Tetragonal K2Ti2F4Br3Cl from first principles

This crystal was modelled from KTiF2Cl2 (P4/mmm; itself a constructed crystal) by replacing 75% of the Cl by Br in an ordered pattern.

Method
Our DFT code relaxed the cell in r2SCAN, with our DFT code's soft PAW datasets, plane waves to 500 eV, Gaussian smearing of 0.1 eV. A copy was also relaxed with PBEsol (our DFT code).

Computing times, on virtual CPUs of a shared AMD EPYC server
Method | k-points | One run
r2SCAN (our DFT code) | 6×6×6 | 2.5 min on 1 CPU
PBEsol (our DFT code) | 6×6×6 | 84 s on 1 CPU
One run is the wall time to compute the 12-atom cell from scratch, at fixed geometry with those k-points, plus any analysis of its bands, orbitals and charges, which differs between methods.

r2SCAN often misses the gap of magnetic compounds like this one. The formation energy's elemental references include the Br2 molecule. The spins were started parallel, and another order may lie lower. The k-mesh alone can make changes of about 3% in the density of states, so its trend here is hardly resolved. A review of the runs doubts the band gap and density of states from r2SCAN (our DFT code) and r2SCAN (our DFT code, second run), as the run may have ended in a false, metastable or unconverged electronic or spin state.

Properties
Method | Formation energy (eV/atom) | Spin moment per atom (μB) | Volume per atom (Å³) | Bulk modulus (GPa)
r2SCAN | −2.693 | 0.17 | 22.48 | n/a
PBEsol | −2.435 | 0.17 | 21.97 | 48

It has no band gap in r2SCAN, and the states at the Fermi level are mainly Ti d. The hybrid HSE06 in our DFT code has no result, as its electronic state failed the program's own checks. The hybrid HSE06 in the program VASP has no result, as it failed a test of convergence.

Stability
At 0 K, r2SCAN finds it unstable, with imaginary vibration at the zone centre (down to 1868i cm⁻¹), though PBEsol finds no imaginary vibration at the zone centre.

Structure
The crystal is tetragonal (I4mm). Its primitive cell in extended XYZ format, in Å:
12
Lattice="-3.9344 3.9344 0 -3.9344 -3.9344 0 3.9344 0 8.7118" pbc="T T T"
F -0.002 1.967 4.385
F 0.002 -1.967 4.385
F 1.967 -0.002 4.385
F -1.967 0.002 4.385
Br -1.967 -1.967 1.76
Br -1.967 1.967 1.819
Br -1.967 -1.967 6.938
Cl -1.967 1.967 6.857
K -3.934 0 8.653
K 0 0 8.653
Ti -1.967 -1.967 4.351
Ti -1.967 1.967 4.414